Relaxed surfaces of Ni26Bi15S16 (Pm)

Miller indices refer to the conventional cell with roughly a = 11.0 Å, b = 16.1 Å, c = 7.9 Å, beta = 134.1°. A slab's termination, or an adsorbate's site, needn't be the most stable one. Unless it was free, the lattice is the bulk crystal's, which may come from another functional.

A (010) slab (30 Bi, 52 Ni and 32 S atoms), relaxed in RPBE with the first 56 atoms held:
114
Lattice="8.206 0 0 0.8409 16.208 0 0 0 29.3031" pbc="T T F"
Ni 2.668 0.804 11.533
Ni 7.193 0.779 11.533
Bi 0.81 2.863 11.533
Bi 5.067 6.722 11.533
Bi 1.251 6.852 11.533
Ni 3.089 8.907 11.533
Ni 7.613 8.883 11.533
Bi 1.23 10.967 11.533
Bi 5.488 14.826 11.533
Bi 1.672 14.956 11.533
Ni 4.956 1.018 12.76
Ni 5.377 9.122 12.76
Ni 0.833 0.821 13.424
Ni 1.253 8.925 13.424
S 3.044 4.75 13.542
S 7.296 5.032 13.493
S 3.464 12.854 13.542
S 7.717 13.136 13.493
S 3.028 1.041 13.74
Ni 3.167 6.948 13.69
S 3.449 9.145 13.74
Ni 3.588 15.052 13.69
S 6.846 0.717 13.754
Ni 7.196 2.869 13.763
S 7.266 8.821 13.754
Ni 7.617 10.973 13.763
Ni 5.17 4.973 13.972
Ni 5.591 13.077 13.972
Bi 0.932 2.89 15.699
Ni 3.014 4.84 15.736
Ni 7.301 5.029 15.697
Bi 1.156 6.951 15.674
Bi 1.353 10.994 15.699
Ni 3.435 12.944 15.736
Ni 7.722 13.133 15.697
Bi 1.576 15.055 15.674
Bi 5.162 2.974 15.771
Bi 5.135 6.88 15.837
Bi 5.582 11.078 15.771
Bi 5.555 14.984 15.837
S 6.84 0.719 17.681
Ni 0.817 0.85 17.685
S 2.999 0.997 17.683
S 7.26 8.823 17.681
Ni 1.238 8.954 17.685
S 3.42 9.101 17.683
Ni 7.098 2.901 17.801
Ni 3.154 6.917 17.813
Ni 7.518 11.005 17.801
Ni 3.574 15.021 17.813
S 2.936 4.743 17.934
Ni 5.131 4.914 17.939
S 7.325 5.073 17.898
S 3.357 12.847 17.934
Ni 5.551 13.018 17.939
S 7.745 13.177 17.898
Bi 5.344 3.27 6.998
Bi 4.974 6.376 6.95
Bi 5.764 11.374 6.998
Bi 5.394 14.48 6.95
Bi 0.916 3.181 7.334
Bi 1.193 6.515 7.339
Bi 1.336 11.285 7.334
Bi 1.613 14.619 7.339
Ni 7.235 5.026 7.749
Ni 7.655 13.13 7.749
Ni 3.081 4.682 7.758
Ni 3.501 12.786 7.758
Ni 5.161 4.868 9.238
Ni 5.582 12.972 9.238
S 6.875 0.714 9.286
S 3.003 0.854 9.295
S 7.296 8.818 9.286
S 3.424 8.958 9.295
Ni 7.234 2.855 9.374
Ni 7.654 10.959 9.374
Ni 3.094 6.772 9.481
Ni 3.515 14.876 9.481
Ni 0.836 0.8 9.705
Ni 1.257 8.904 9.705
S 3.115 4.583 9.885
S 7.226 4.976 9.886
S 3.535 12.687 9.885
S 7.647 13.08 9.886
Ni 4.955 0.992 10.254
Ni 5.375 9.096 10.254
Ni 6.968 0.814 19.872
Ni 2.849 0.888 19.873
Bi 4.942 2.852 19.915
Bi 0.923 2.953 19.913
Bi 1.116 6.862 19.898
Bi 5.304 6.951 19.924
Ni 7.389 8.918 19.872
Ni 3.269 8.992 19.873
Bi 5.363 10.956 19.915
Bi 1.343 11.057 19.913
Bi 1.536 14.966 19.898
Bi 5.725 15.055 19.924
Ni 0.806 0.85 21.575
Ni 7.059 2.938 21.622
Ni 5.114 4.896 21.636
Ni 3.177 6.862 21.619
Ni 1.227 8.954 21.575
Ni 7.48 11.042 21.622
Ni 5.535 13 21.636
Ni 3.597 14.966 21.619
S 2.984 4.745 21.849
S 7.245 5.057 21.845
S 3.405 12.849 21.849
S 7.666 13.161 21.845
S 6.911 0.835 22.078
S 2.908 0.861 22.078
S 7.331 8.939 22.078
S 3.329 8.965 22.078

A (010) slab with H added as an adsorbate (30 Bi, 1 H, 52 Ni and 32 S atoms), relaxed in RPBE with the first 86 atoms held:
115
Lattice="8.206 0 0 0.8409 16.208 0 0 0 29.3031" pbc="T T F"
Bi 5.344 3.27 5.748
Bi 4.974 6.376 5.7
Bi 5.764 11.374 5.748
Bi 5.394 14.48 5.7
Bi 0.916 3.181 6.084
Bi 1.193 6.515 6.089
Bi 1.336 11.285 6.084
Bi 1.613 14.619 6.089
Ni 3.081 4.682 6.508
Ni 7.235 5.026 6.499
Ni 3.501 12.786 6.508
Ni 7.655 13.13 6.499
S 6.875 0.714 8.036
S 3.003 0.854 8.045
Ni 5.161 4.868 7.988
S 7.296 8.818 8.036
S 3.424 8.958 8.045
Ni 5.582 12.972 7.988
Ni 7.234 2.855 8.124
Ni 7.654 10.959 8.124
Ni 3.094 6.772 8.231
Ni 3.515 14.876 8.231
Ni 0.836 0.8 8.455
Ni 1.257 8.904 8.455
S 3.115 4.583 8.635
S 7.226 4.976 8.636
S 3.535 12.687 8.635
S 7.647 13.08 8.636
Ni 4.955 0.992 9.004
Ni 5.375 9.096 9.004
Ni 2.668 0.804 10.283
Ni 7.193 0.779 10.283
Bi 0.81 2.863 10.283
Bi 5.067 6.722 10.283
Bi 1.251 6.852 10.283
Ni 3.089 8.907 10.283
Ni 7.613 8.883 10.283
Bi 1.23 10.967 10.283
Bi 5.488 14.826 10.283
Bi 1.672 14.956 10.283
Ni 4.956 1.018 11.51
Ni 5.377 9.122 11.51
Ni 0.833 0.821 12.174
S 7.296 5.032 12.243
Ni 1.253 8.925 12.174
S 7.717 13.136 12.243
S 3.044 4.75 12.292
S 3.464 12.854 12.292
Ni 3.167 6.948 12.44
Ni 3.588 15.052 12.44
S 6.846 0.717 12.504
S 3.028 1.041 12.49
Ni 7.196 2.869 12.513
S 7.266 8.821 12.504
S 3.449 9.145 12.49
Ni 7.617 10.973 12.513
Ni 5.17 4.973 12.722
Ni 5.591 13.077 12.722
Bi 0.932 2.89 14.449
Ni 7.301 5.029 14.447
Bi 1.156 6.951 14.424
Bi 1.353 10.994 14.449
Ni 7.722 13.133 14.447
Bi 1.576 15.055 14.424
Bi 5.162 2.974 14.521
Ni 3.014 4.84 14.486
Bi 5.582 11.078 14.521
Ni 3.435 12.944 14.486
Bi 5.135 6.88 14.587
Bi 5.555 14.984 14.587
S 6.84 0.719 16.431
Ni 0.817 0.85 16.435
S 2.999 0.997 16.433
S 7.26 8.823 16.431
Ni 1.238 8.954 16.435
S 3.42 9.101 16.433
Ni 7.098 2.901 16.551
S 7.325 5.073 16.648
Ni 3.154 6.917 16.563
Ni 7.518 11.005 16.551
S 7.745 13.177 16.648
Ni 3.574 15.021 16.563
S 2.936 4.743 16.684
Ni 5.131 4.914 16.689
S 3.357 12.847 16.684
Ni 5.551 13.018 16.689
Bi 1.137 6.944 18.542
Ni 6.985 0.793 18.615
Ni 2.864 0.913 18.626
Ni 7.289 8.881 18.63
Ni 3.225 8.984 18.623
Bi 1.544 14.933 18.636
Bi 4.948 2.829 18.682
Bi 0.928 2.895 18.696
Bi 5.191 6.955 18.675
Bi 5.328 10.952 18.663
Bi 1.302 11.064 18.669
Bi 5.726 15.044 18.677
Ni 0.823 0.784 20.339
Ni 1.165 8.965 20.318
Ni 7.031 2.848 20.433
Ni 4.998 4.856 20.419
Ni 3.083 6.853 20.379
Ni 7.44 11.025 20.38
Ni 5.526 12.986 20.391
Ni 3.602 14.936 20.369
S 2.872 4.724 20.573
S 3.393 12.822 20.595
S 7.658 13.141 20.584
S 6.922 0.743 20.827
S 2.929 0.826 20.834
S 7.152 5.005 20.84
S 7.268 8.921 20.831
S 3.263 8.953 20.839
H 7.151 4.975 22.206

A (010) slab with H added as an adsorbate (30 Bi, 1 H, 52 Ni and 32 S atoms), relaxed in RPBE with the first 86 atoms held:
115
Lattice="8.206 0 0 0.8409 16.208 0 0 0 29.3031" pbc="T T F"
Bi 5.344 3.27 5.748
Bi 4.974 6.376 5.7
Bi 5.764 11.374 5.748
Bi 5.394 14.48 5.7
Bi 0.916 3.181 6.084
Bi 1.193 6.515 6.089
Bi 1.336 11.285 6.084
Bi 1.613 14.619 6.089
Ni 3.081 4.682 6.508
Ni 7.235 5.026 6.499
Ni 3.501 12.786 6.508
Ni 7.655 13.13 6.499
S 6.875 0.714 8.036
S 3.003 0.854 8.045
Ni 5.161 4.868 7.988
S 7.296 8.818 8.036
S 3.424 8.958 8.045
Ni 5.582 12.972 7.988
Ni 7.234 2.855 8.124
Ni 7.654 10.959 8.124
Ni 3.094 6.772 8.231
Ni 3.515 14.876 8.231
Ni 0.836 0.8 8.455
Ni 1.257 8.904 8.455
S 3.115 4.583 8.635
S 7.226 4.976 8.636
S 3.535 12.687 8.635
S 7.647 13.08 8.636
Ni 4.955 0.992 9.004
Ni 5.375 9.096 9.004
Ni 2.668 0.804 10.283
Ni 7.193 0.779 10.283
Bi 0.81 2.863 10.283
Bi 5.067 6.722 10.283
Bi 1.251 6.852 10.283
Ni 3.089 8.907 10.283
Ni 7.613 8.883 10.283
Bi 1.23 10.967 10.283
Bi 5.488 14.826 10.283
Bi 1.672 14.956 10.283
Ni 4.956 1.018 11.51
Ni 5.377 9.122 11.51
Ni 0.833 0.821 12.174
S 7.296 5.032 12.243
Ni 1.253 8.925 12.174
S 7.717 13.136 12.243
S 3.044 4.75 12.292
S 3.464 12.854 12.292
Ni 3.167 6.948 12.44
Ni 3.588 15.052 12.44
S 6.846 0.717 12.504
S 3.028 1.041 12.49
Ni 7.196 2.869 12.513
S 7.266 8.821 12.504
S 3.449 9.145 12.49
Ni 7.617 10.973 12.513
Ni 5.17 4.973 12.722
Ni 5.591 13.077 12.722
Bi 0.932 2.89 14.449
Ni 7.301 5.029 14.447
Bi 1.156 6.951 14.424
Bi 1.353 10.994 14.449
Ni 7.722 13.133 14.447
Bi 1.576 15.055 14.424
Bi 5.162 2.974 14.521
Ni 3.014 4.84 14.486
Bi 5.582 11.078 14.521
Ni 3.435 12.944 14.486
Bi 5.135 6.88 14.587
Bi 5.555 14.984 14.587
S 6.84 0.719 16.431
Ni 0.817 0.85 16.435
S 2.999 0.997 16.433
S 7.26 8.823 16.431
Ni 1.238 8.954 16.435
S 3.42 9.101 16.433
Ni 7.098 2.901 16.551
S 7.325 5.073 16.648
Ni 3.154 6.917 16.563
Ni 7.518 11.005 16.551
S 7.745 13.177 16.648
Ni 3.574 15.021 16.563
S 2.936 4.743 16.684
Ni 5.131 4.914 16.689
S 3.357 12.847 16.684
Ni 5.551 13.018 16.689
Bi 1.549 15.062 18.487
Ni 6.838 0.749 18.635
Ni 2.808 0.859 18.624
Bi 1.111 6.834 18.614
Ni 7.385 8.918 18.622
Ni 3.246 9.037 18.62
Bi 4.902 2.831 18.652
Bi 0.889 2.957 18.68
Bi 5.29 6.942 18.682
Bi 5.346 10.934 18.678
Bi 5.613 15.013 18.715
Bi 1.321 11.048 18.761
Ni 0.726 0.848 20.309
Ni 1.236 8.878 20.327
Ni 7.01 2.903 20.371
Ni 5.089 4.866 20.38
Ni 3.166 6.821 20.359
Ni 3.456 14.936 20.363
Ni 7.394 10.934 20.452
Ni 5.345 12.921 20.451
S 2.955 4.708 20.583
S 7.221 5.02 20.571
S 3.213 12.812 20.581
H 8.168 13.75 20.646
S 2.821 0.822 20.838
S 6.83 0.801 20.834
S 7.344 8.819 20.827
S 3.34 8.918 20.827
S 7.333 12.924 21.344

A (010) slab with H added as an adsorbate (30 Bi, 1 H, 52 Ni and 32 S atoms), relaxed in RPBE with the first 84 atoms held:
115
Lattice="8.206 0 0 0.8409 16.208 0 0 0 29.3031" pbc="T T F"
S 6.911 0.835 5.975
S 2.908 0.861 5.975
S 7.331 8.939 5.975
S 3.329 8.965 5.975
S 2.984 4.745 6.205
S 7.245 5.057 6.208
S 3.405 12.849 6.205
S 7.666 13.161 6.208
Ni 7.059 2.938 6.431
Ni 5.114 4.896 6.417
Ni 3.177 6.862 6.435
Ni 7.48 11.042 6.431
Ni 5.535 13 6.417
Ni 3.597 14.966 6.435
Ni 0.806 0.85 6.478
Ni 1.227 8.954 6.478
Bi 4.942 2.852 8.138
Bi 0.923 2.953 8.14
Bi 5.304 6.951 8.129
Bi 5.363 10.956 8.138
Bi 1.343 11.057 8.14
Bi 5.725 15.055 8.129
Ni 6.968 0.814 8.181
Ni 2.849 0.888 8.18
Bi 1.116 6.862 8.155
Ni 7.389 8.918 8.181
Ni 3.269 8.992 8.18
Bi 1.536 14.966 8.155
S 2.936 4.743 10.119
Ni 5.131 4.914 10.114
S 3.357 12.847 10.119
Ni 5.551 13.018 10.114
S 7.325 5.073 10.155
Ni 3.154 6.917 10.241
S 7.745 13.177 10.155
Ni 3.574 15.021 10.241
Ni 7.098 2.901 10.252
Ni 7.518 11.005 10.252
S 6.84 0.719 10.372
Ni 0.817 0.85 10.368
S 2.999 0.997 10.37
S 7.26 8.823 10.372
Ni 1.238 8.954 10.368
S 3.42 9.101 10.37
Bi 5.135 6.88 12.216
Bi 5.555 14.984 12.216
Bi 5.162 2.974 12.282
Ni 3.014 4.84 12.318
Bi 5.582 11.078 12.282
Ni 3.435 12.944 12.318
Bi 0.932 2.89 12.354
Ni 7.301 5.029 12.356
Bi 1.156 6.951 12.379
Bi 1.353 10.994 12.354
Ni 7.722 13.133 12.356
Bi 1.576 15.055 12.379
Ni 5.17 4.973 14.081
Ni 5.591 13.077 14.081
S 6.846 0.717 14.299
S 3.028 1.041 14.313
Ni 7.196 2.869 14.29
S 7.266 8.821 14.299
S 3.449 9.145 14.313
Ni 7.617 10.973 14.29
Ni 3.167 6.948 14.363
Ni 3.588 15.052 14.363
S 3.044 4.75 14.511
S 3.464 12.854 14.511
Ni 0.833 0.821 14.629
S 7.296 5.032 14.56
Ni 1.253 8.925 14.629
S 7.717 13.136 14.56
Ni 4.956 1.018 15.293
Ni 5.377 9.122 15.293
Ni 2.668 0.804 16.52
Ni 7.193 0.779 16.52
Bi 0.81 2.863 16.52
Bi 5.067 6.722 16.52
Bi 1.251 6.852 16.52
Ni 3.089 8.907 16.52
Ni 7.613 8.883 16.52
Bi 1.23 10.967 16.52
Bi 5.488 14.826 16.52
Bi 1.672 14.956 16.52
Ni 4.952 1.008 17.799
Ni 5.386 9.342 17.854
S 3.531 12.661 18.011
S 3.118 4.526 18.152
S 7.227 4.935 18.158
S 7.655 13.013 18.215
Ni 0.84 0.776 18.356
Ni 1.271 8.942 18.385
Ni 3.09 6.712 18.536
Ni 7.608 10.857 18.649
Ni 3.522 14.818 18.593
Ni 7.232 2.813 18.676
S 7.291 8.696 18.707
S 3.447 8.882 18.747
S 6.87 0.669 18.761
S 3.009 0.8 18.764
Ni 5.16 4.844 18.801
Ni 5.556 12.899 18.752
Ni 3.399 12.624 20.139
Ni 3.078 4.636 20.278
Ni 7.235 4.98 20.294
Ni 7.546 12.915 20.396
Bi 1.342 11.036 20.595
Bi 5.524 10.987 20.632
Bi 1.555 14.499 20.614
Bi 0.918 3.135 20.71
Bi 1.194 6.479 20.696
Bi 5.341 3.211 21.027
Bi 5.22 14.315 21.02
Bi 4.971 6.304 21.125
H 7.567 12.884 21.902
